Relaxed point defects in TeCa3SeS (P63mc)

Each is one defect in a periodic cell, named by the atoms that it adds and removes. Nearby atoms may have rearranged, and its site needn't be the most stable one. Unless it was free, the lattice is the bulk crystal's, which may come from another functional.

Ca in place of one Te atom (Ca43S14Se14Te13, charge +2), loosely relaxed in r2SCAN+rVV10:
84
Lattice="8.418 7.2902 0 10.5225 -3.6451 0 4.209 0 -20.9173" pbc="T T T"
Ca 10.517 -1.252 -18.91
Ca 8.448 2.449 -18.923
Ca 12.585 2.441 -18.945
Ca 16.861 2.426 -18.914
Ca 21.093 2.465 -18.933
Ca 14.538 -1.017 -18.713
Ca 14.812 5.823 -18.705
Se 6.243 1.182 -17.429
Se 10.505 1.195 -17.284
Se 18.954 1.211 -17.285
Se 12.587 -2.436 -17.225
Se 14.713 1.312 -17.212
Se 12.6 4.828 -17.23
Se 16.897 4.804 -17.191
Ca 4.188 -0.008 -15.541
Ca 8.418 0.001 -15.535
Ca 12.585 0.013 -15.498
Ca 16.837 0.004 -15.545
Ca 10.5 3.625 -15.528
Ca 14.721 3.644 -15.456
Ca 18.954 3.607 -15.494
S 6.303 -1.195 -14.004
S 10.509 -1.218 -13.98
S 14.728 -1.22 -14.019
S 8.388 2.414 -14.011
S 12.603 2.424 -13.972
S 16.836 2.41 -13.973
S 10.521 6.058 -13.98
Ca 12.623 -2.435 -12.406
Ca 6.295 1.213 -12.408
Ca 10.5 1.206 -12.399
Ca 14.725 1.2 -12.405
Ca 8.409 4.842 -12.4
Ca 12.616 4.857 -12.398
Ca 16.826 4.859 -12.405
Te 4.192 -0.002 -10.462
Te 8.395 -0.005 -10.458
Te 12.616 -0.006 -10.463
Te 6.303 3.636 -10.46
Te 10.512 3.635 -10.457
Te 14.724 3.635 -10.458
Te 18.931 3.639 -10.462
Ca 12.612 -2.431 -8.513
Ca 6.284 1.208 -8.524
Ca 10.511 1.196 -8.522
Ca 14.725 1.198 -8.521
Ca 8.411 4.861 -8.52
Ca 12.611 4.858 -8.524
Ca 16.832 4.852 -8.514
Se 6.289 -1.226 -6.834
Se 10.517 -1.22 -6.784
Se 4.183 2.418 -6.796
Se 8.389 2.425 -6.845
Se 12.624 2.412 -6.839
Se 16.834 2.414 -6.825
Se 10.514 6.089 -6.796
Ca 4.217 0.002 -5.161
Ca 8.359 0.016 -5.212
Ca 12.634 0.009 -5.154
Ca 6.294 3.631 -5.161
Ca 10.504 3.616 -5.235
Ca 14.74 3.615 -5.189
Ca 18.915 3.632 -5.141
S 8.379 -2.424 -3.572
S 10.499 1.292 -3.587
S 8.393 4.826 -3.567
S 12.677 4.806 -3.606
S 6.292 1.197 -3.522
S 14.739 1.207 -3.519
S 12.545 -2.47 -3.358
Ca 10.328 -1.016 -2.206
Ca 10.601 5.816 -2.222
Ca 6.307 -1.252 -2.015
Ca 4.231 2.444 -2.003
Ca 8.38 2.442 -1.985
Ca 12.65 2.43 -2.014
Ca 16.87 2.462 -1.995
Te 4.126 -0.065 0
Te 8.38 -0.041 -0.004
Te 12.507 -0.034 0
Ca 1.207 0.683 -0.026
Te 14.759 3.622 0
Te 6.306 3.689 -0.006
Te 10.516 3.662 -0.003

Ca in place of one Te atom (Ca43S14Se14Te13, charge +4), loosely relaxed in r2SCAN+rVV10:
84
Lattice="8.418 7.2902 0 10.5225 -3.6451 0 4.209 0 -20.9173" pbc="T T T"
Ca 10.537 -1.269 -18.876
Ca 8.467 2.441 -18.913
Ca 12.566 2.443 -18.91
Ca 16.865 2.452 -18.875
Ca 20.916 2.359 -18.784
Ca 14.524 -0.885 -18.677
Ca 14.904 5.732 -18.663
Se 6.113 1.103 -17.753
Se 12.614 -2.454 -17.265
Se 10.497 1.186 -17.287
Se 12.587 4.849 -17.279
Se 18.881 1.155 -17.232
Se 14.706 1.378 -17.183
Se 16.949 4.785 -17.141
Ca 4.186 -0.016 -15.547
Ca 8.461 -0.022 -15.494
Ca 12.588 0.02 -15.465
Ca 16.801 0.042 -15.481
Ca 10.506 3.608 -15.493
Ca 18.973 3.602 -15.433
Ca 14.709 3.666 -15.406
S 6.311 -1.17 -14.033
S 10.517 -1.22 -13.982
S 14.733 -1.229 -14.047
S 8.369 2.405 -14.04
S 12.598 2.43 -13.967
S 16.83 2.417 -13.964
S 10.538 6.049 -13.993
Ca 12.63 -2.436 -12.4
Ca 6.297 1.214 -12.402
Ca 10.501 1.207 -12.384
Ca 14.716 1.205 -12.386
Ca 8.411 4.845 -12.389
Ca 12.619 4.866 -12.388
Ca 16.83 4.858 -12.383
Te 4.191 0.004 -10.461
Te 8.399 -0.003 -10.456
Te 12.616 -0.009 -10.456
Te 16.826 -0.003 -10.461
Te 10.511 3.639 -10.455
Te 14.72 3.641 -10.458
Te 18.943 3.638 -10.463
Ca 12.608 -2.432 -8.515
Ca 6.286 1.217 -8.544
Ca 10.505 1.193 -8.536
Ca 14.731 1.202 -8.537
Ca 16.847 4.844 -8.535
Ca 8.412 4.869 -8.529
Ca 12.612 4.873 -8.543
Se 8.386 2.429 -6.85
Se 12.621 2.435 -6.868
Se 6.32 -1.228 -6.85
Se 10.521 -1.232 -6.754
Se 4.162 2.406 -6.766
Se 16.845 2.41 -6.816
Se 10.514 6.115 -6.765
Ca 10.497 3.638 -5.294
Ca 14.748 3.615 -5.256
Ca 4.282 -0.047 -5.221
Ca 8.369 0.025 -5.242
Ca 12.6 0.084 -5.231
Ca 6.296 3.613 -5.206
Ca 18.902 3.623 -5.13
S 14.671 1.159 -3.559
S 10.494 1.368 -3.613
S 12.73 4.785 -3.645
S 8.397 -2.457 -3.529
S 6.281 1.184 -3.523
S 8.373 4.848 -3.517
S 1.849 1.07 -2.974
Ca 10.303 -0.889 -2.257
Ca 10.684 5.727 -2.264
Ca 16.699 2.354 -2.134
Ca 6.33 -1.274 -2.045
Ca 4.25 2.432 -2.013
Ca 8.355 2.445 -2.02
Ca 12.652 2.457 -2.047
Te 4.215 -0.118 0.001
Te 8.414 -0.092 -0.006
Te 12.497 0.063 -0.007
Ca 1.49 0.848 -0.026
Te 14.814 3.61 0.002
Te 6.329 3.718 -0.005
Te 10.456 3.697 -0.006

Ca in place of one Te atom (Ca43S14Se14Te13, charge +3, atomic moments summing to 0.2 μB), loosely relaxed in r2SCAN+rVV10:
84
Lattice="8.418 7.2902 0 10.5225 -3.6451 0 4.209 0 -20.9173" pbc="T T T"
Te 8.404 -0.102 -20.914
Ca 10.53 -1.263 -18.884
Ca 12.579 2.438 -18.922
Ca 16.861 2.447 -18.889
Ca 21.03 2.426 -18.888
Ca 8.463 2.452 -18.913
Ca 14.536 -0.982 -18.716
Ca 14.835 5.798 -18.703
Se 6.201 1.156 -17.558
Se 10.5 1.192 -17.282
Se 18.935 1.198 -17.269
Se 12.593 4.84 -17.254
Se 12.602 -2.448 -17.242
Se 14.709 1.322 -17.209
Se 16.905 4.803 -17.177
Ca 4.19 -0.012 -15.54
Ca 8.424 -0.007 -15.523
Ca 12.586 0.015 -15.485
Ca 16.822 0.01 -15.53
Ca 10.505 3.62 -15.509
Ca 18.957 3.607 -15.468
Ca 14.713 3.648 -15.442
S 6.302 -1.19 -14.015
S 10.506 -1.217 -13.987
S 14.73 -1.225 -14.03
S 8.377 2.41 -14.029
S 12.603 2.425 -13.971
S 16.828 2.408 -13.977
S 10.527 6.056 -13.987
Ca 12.619 -2.437 -12.406
Ca 6.296 1.213 -12.408
Ca 10.497 1.206 -12.398
Ca 14.722 1.202 -12.398
Ca 8.406 4.844 -12.4
Ca 12.613 4.857 -12.395
Ca 16.826 4.857 -12.4
Te 4.189 -0.001 -10.461
Te 8.395 -0.006 -10.455
Te 12.614 -0.009 -10.461
Te 16.821 -0.009 -10.459
Te 10.507 3.635 -10.457
Te 14.72 3.637 -10.459
Te 18.935 3.638 -10.461
Ca 12.607 -2.432 -8.516
Ca 6.283 1.212 -8.531
Ca 10.508 1.196 -8.531
Ca 14.723 1.201 -8.526
Ca 16.835 4.845 -8.527
Ca 8.41 4.863 -8.528
Ca 12.609 4.857 -8.531
Se 6.303 -1.227 -6.838
Se 10.519 -1.228 -6.766
Se 4.165 2.408 -6.77
Se 8.387 2.427 -6.845
Se 12.618 2.417 -6.843
Se 16.841 2.412 -6.818
Se 10.512 6.102 -6.777
Ca 10.496 3.628 -5.262
Ca 4.25 -0.031 -5.185
Ca 8.364 0.021 -5.226
Ca 12.613 0.048 -5.181
Ca 6.294 3.623 -5.183
Ca 14.743 3.612 -5.224
Ca 18.908 3.626 -5.133
S 8.387 -2.444 -3.55
S 10.496 1.326 -3.596
S 12.698 4.793 -3.621
S 6.284 1.191 -3.522
S 14.714 1.192 -3.531
S 8.381 4.836 -3.537
S 1.93 1.121 -3.138
Ca 10.296 -0.948 -2.217
Ca 10.637 5.755 -2.231
Ca 6.321 -1.264 -2.03
Ca 4.253 2.448 -2.003
Ca 8.367 2.44 -1.996
Ca 12.652 2.445 -2.024
Ca 16.794 2.414 -2.036
Ca 1.428 0.813 -0.108
Te 8.382 -0.052 -0.001
Te 12.507 0.032 0.002
Te 14.774 3.62 -0.001
Te 6.317 3.694 -0.004
Te 10.492 3.673 -0.001

Te in place of one Ca atom (Ca95S32Se32Te33, charge +2), relaxed in r2SCAN+rVV10:
192
Lattice="16.8361 0 0 8.418 14.5805 0 0 0 20.9173" pbc="T T T"
Te 4.199 0.005 0.029
Te 8.418 0.005 0.025
Te 12.639 0.005 0.029
Te 6.279 3.644 0.01
Te 10.557 3.644 0.01
Te 8.418 7.29 0.024
Te 12.645 7.261 0.012
Te 16.835 7.279 0.03
Te 21.026 7.26 0.011
Te 14.727 10.933 0.026
Te 18.945 10.933 0.026
Te 6.33 10.965 0.012
Te 10.507 10.966 0.012
Te 16.836 0.012 0.112
Te 14.741 3.639 0.112
Te 18.93 3.638 0.113
Te 16.833 2.428 1.673
Ca 4.279 2.407 2.041
Ca 8.419 2.431 1.992
Ca 12.557 2.406 2.04
Ca 6.318 6.078 1.996
Ca 10.519 6.077 1.996
Ca 14.721 6.146 2.043
Ca 18.955 6.147 2.042
Ca 8.419 9.716 1.997
Ca 12.627 9.721 1.993
Ca 16.837 9.738 2
Ca 21.047 9.72 1.992
Ca 10.58 13.32 2.043
Ca 23.093 13.316 2.041
Ca 14.747 13.358 2
Ca 18.928 13.358 2
Se 2.069 1.24 3.603
Se 14.771 1.238 3.598
Se 16.839 4.817 3.604
Se 6.327 1.204 3.688
Se 10.51 1.203 3.689
Se 4.209 4.86 3.671
Se 8.419 4.857 3.666
Se 12.629 4.859 3.67
Se 6.312 8.507 3.666
Se 10.526 8.507 3.667
Se 14.736 8.523 3.689
Se 18.938 8.523 3.689
Se 12.645 12.145 3.69
Se 21.028 12.145 3.69
Se 8.419 12.153 3.669
Se 16.837 12.151 3.687
Ca 0.001 0.003 5.37
Ca 2.104 3.645 5.37
Ca 6.323 3.648 5.385
Ca 10.515 3.648 5.384
Ca 14.735 3.644 5.37
Ca 4.216 7.297 5.385
Ca 8.418 7.29 5.377
Ca 12.621 7.296 5.385
Ca 16.837 7.311 5.397
Ca 6.313 10.927 5.384
Ca 10.525 10.927 5.385
Ca 14.738 10.939 5.398
Ca 18.936 10.938 5.398
Ca 12.646 14.57 5.396
Ca 16.837 14.575 5.398
Ca 21.026 14.57 5.397
S 4.202 2.426 6.929
S 8.419 2.431 6.95
S 12.636 2.425 6.927
S 16.837 2.431 6.928
S 6.312 6.074 6.942
S 10.526 6.074 6.942
S 14.739 6.071 6.928
S 18.934 6.071 6.929
S 8.418 9.724 6.942
S 12.627 9.72 6.95
S 21.046 9.721 6.949
S 10.524 13.375 6.928
S 23.15 13.375 6.927
S 16.837 9.72 6.95
S 14.731 13.367 6.951
S 18.942 13.366 6.951
Ca 2.103 1.215 8.52
Ca 6.314 1.215 8.525
Ca 10.522 1.215 8.525
Ca 14.733 1.216 8.519
Ca 4.207 4.859 8.52
Ca 8.418 4.862 8.521
Ca 12.63 4.858 8.519
Ca 16.836 4.859 8.52
Ca 6.315 8.504 8.521
Ca 10.521 8.504 8.521
Ca 14.731 8.505 8.524
Ca 18.941 8.505 8.524
Ca 12.627 12.15 8.525
Ca 16.836 12.15 8.53
Ca 21.045 12.15 8.525
Ca 8.418 12.154 8.519
Te 4.209 0.001 10.481
Te 8.419 0.004 10.484
Te 12.63 0.002 10.481
Te 16.835 0.002 10.48
Te 2.104 3.645 10.479
Te 6.313 3.644 10.479
Te 10.524 3.644 10.479
Te 14.733 3.644 10.48
Te 4.208 7.29 10.48
Te 8.418 7.29 10.488
Te 12.63 7.29 10.479
Te 16.837 7.29 10.482
Te 6.314 10.937 10.479
Te 10.524 10.937 10.479
Te 14.728 10.934 10.484
Te 18.944 10.934 10.484
Ca 2.105 1.214 12.434
Ca 6.314 1.216 12.434
Ca 10.522 1.216 12.434
Ca 14.73 1.214 12.434
Ca 4.211 4.861 12.435
Ca 8.418 4.855 12.442
Ca 12.625 4.861 12.435
Ca 16.836 4.861 12.434
Ca 6.31 8.507 12.443
Ca 10.526 8.507 12.442
Ca 14.731 8.505 12.434
Ca 18.942 8.505 12.434
Ca 8.418 12.148 12.435
Ca 12.626 12.149 12.434
Ca 16.836 12.15 12.429
Ca 21.046 12.149 12.433
Se 4.209 2.428 14.135
Se 8.418 2.425 14.135
Se 12.628 2.428 14.135
Se 16.836 2.43 14.139
Se 6.31 6.073 14.141
Se 10.526 6.073 14.141
Se 14.734 6.076 14.135
Se 18.939 6.076 14.134
Se 8.419 9.724 14.142
Se 12.632 9.723 14.135
Se 16.837 9.724 14.12
Se 21.041 9.723 14.135
Se 10.524 13.367 14.134
Se 14.735 13.364 14.121
Se 18.938 13.364 14.121
Se 23.149 13.367 14.135
Ca 6.318 3.644 15.811
Ca 10.518 3.644 15.811
Ca 2.116 3.652 15.793
Ca 14.72 3.651 15.793
Ca 4.21 7.294 15.811
Ca 8.418 7.29 15.819
Ca 12.626 7.294 15.811
Ca 16.837 7.31 15.788
Ca 6.31 10.932 15.811
Ca 10.526 10.932 15.811
Ca 14.743 10.941 15.803
Ca 18.93 10.941 15.803
Ca 8.419 14.567 15.792
Ca 12.644 14.571 15.788
Ca 16.836 14.569 15.803
Ca 21.029 14.571 15.788
S 2.102 1.217 17.416
S 6.319 1.204 17.4
S 10.517 1.204 17.399
S 14.736 1.217 17.417
S 4.178 4.842 17.444
S 12.658 4.842 17.444
S 8.418 4.854 17.413
S 16.836 4.858 17.416
S 6.308 8.509 17.413
S 10.529 8.509 17.413
S 14.738 8.516 17.399
S 18.934 8.515 17.4
S 8.418 12.186 17.444
S 12.641 12.15 17.399
S 16.837 12.151 17.406
S 21.032 12.15 17.399
Ca 16.837 2.432 18.839
Ca 4.255 2.374 18.927
Ca 12.581 2.373 18.925
Ca 14.758 6.144 18.927
Ca 18.914 6.142 18.927
Ca 10.597 13.354 18.926
Ca 23.077 13.353 18.925
Ca 8.419 2.426 18.967
Ca 6.319 6.078 18.967
Ca 10.518 6.078 18.967
Ca 8.419 9.715 18.967
Ca 12.632 9.723 18.967
Ca 16.837 9.739 18.971
Ca 21.042 9.723 18.967
Ca 14.749 13.357 18.97
Ca 18.926 13.357 18.971
